Relaxed structures: I4/mmm In(110) on Cmcm InI(010)

2 cells of In(110) on 1 of InI(010), with [1-10] along [001]; the film is strained by +2.8% and +0.7% in the plane and −2.9% along its normal. The learned potential PET-MAD placed the film on the substrate, for up to three pairs of terminations. DFT then relaxed up to 6 Å on each side of the interface, with the rest of the substrate held and the rest of the film rigid, and the same atoms of each slab alone.

The interface (8 I and 18 In atoms), relaxed in r2SCAN+rVV10:
26
Lattice="4.711 0 0 0 4.8519 0 0 0 48" pbc="T T F"
In 1.186 4.851 6.83
I 3.544 2.431 7.403
I 1.181 0 10.038
In 3.527 2.416 10.618
In 1.178 2.426 13.133
I 3.533 0 13.721
I 1.178 2.426 16.341
In 3.533 0 16.929
In 1.178 0 19.447
I 3.533 2.426 20.035
I 1.178 0 22.655
In 3.533 2.426 23.243
In 1.173 2.416 25.732
I 3.524 4.846 26.347
I 1.156 2.413 28.935
In 3.508 4.835 29.61
In 3.487 2.405 32.13
In 1.135 4.829 32.178
In 1.143 2.392 34.413
In 3.5 4.819 34.426
In 3.521 2.367 36.606
In 1.165 4.793 36.606
In 1.165 2.361 38.874
In 3.521 4.787 38.874
In 3.521 2.366 41.163
In 1.165 4.792 41.163

The slab of Cmcm InI(010) alone (8 I and 8 In atoms), relaxed in r2SCAN+rVV10:
16
Lattice="4.711 0 0 0 4.8519 0 0 0 35.84" pbc="T T F"
In 1.186 4.851 6.568
I 3.544 2.431 7.141
I 1.181 0 9.776
In 3.527 2.416 10.356
In 1.178 2.426 12.871
I 3.533 0 13.459
I 1.178 2.426 16.078
In 3.533 0 16.667
In 1.178 0 19.185
I 3.533 2.426 19.773
I 1.178 0 22.393
In 3.533 2.426 22.981
In 1.177 2.438 25.497
I 3.528 0 26.071
I 1.175 2.42 28.706
In 3.523 4.833 29.272

The strained slab of I4/mmm In(110) alone (10 In atoms), relaxed in r2SCAN+rVV10:
10
Lattice="4.711 0 0 0 4.8519 0 0 0 22.4" pbc="T T F"
In 3.528 2.353 6.667
In 1.173 4.779 6.667
In 1.173 2.351 8.986
In 3.528 4.777 8.986
In 3.529 2.351 11.2
In 1.174 4.777 11.2
In 1.174 2.345 13.467
In 3.529 4.771 13.467
In 3.53 2.35 15.756
In 1.174 4.776 15.756
